Relaxed point defects in CrTa3C4 (Pm-3m)

Each is one defect in a periodic cell, named by the atoms that it adds and removes. Nearby atoms may have rearranged, and its site needn't be the most stable one. Unless it was free, the lattice is the bulk crystal's, which may come from another functional.

One interstitial H atom (C16Cr4HTa12, net moment 7.7 μB), relaxed in PBEsol with the lattice free:
33
Lattice="-4.3919 -4.3916 -4.407 -4.383 -4.3765 4.383 -4.407 4.3916 -4.3919" pbc="T T T"
Ta -6.609 -2.193 -4.433
C -8.807 -2.149 -4.425
C -6.605 -0.006 -4.419
Ta -6.505 2.153 -4.398
Cr -8.889 -4.193 -4.344
Ta -6.607 -4.393 -2.25
Ta -4.428 -2.239 -2.336
Ta -10.997 -4.377 -2.236
C -8.801 -4.385 -2.238
C -4.406 -4.398 -2.235
Ta -8.795 -2.17 -2.222
C -6.607 -2.2 -2.234
Ta -6.591 -0.001 -2.218
C -4.409 -0.014 -2.199
Ta -2.222 -0.008 -2.212
C -6.606 2.192 -2.219
Ta -4.408 2.199 -2.217
H -3.855 -1.393 -0.578
C -8.797 -6.578 -0.054
Cr -8.79 -4.367 -0.052
Ta -6.604 -6.561 -0.046
C -6.592 -4.381 -0.036
Cr -4.396 -4.393 -0.038
C -8.787 -2.187 -0.028
Ta -6.639 -2.203 -0.03
C -4.422 -2.228 -0.012
C -6.603 0.007 -0.025
C -2.235 -0.014 -0.025
C -6.594 -6.581 2.16
C -4.397 -4.381 2.158
C -6.597 -2.188 2.164
Ta -4.404 -2.203 2.205
Cr -4.382 -4.367 4.356
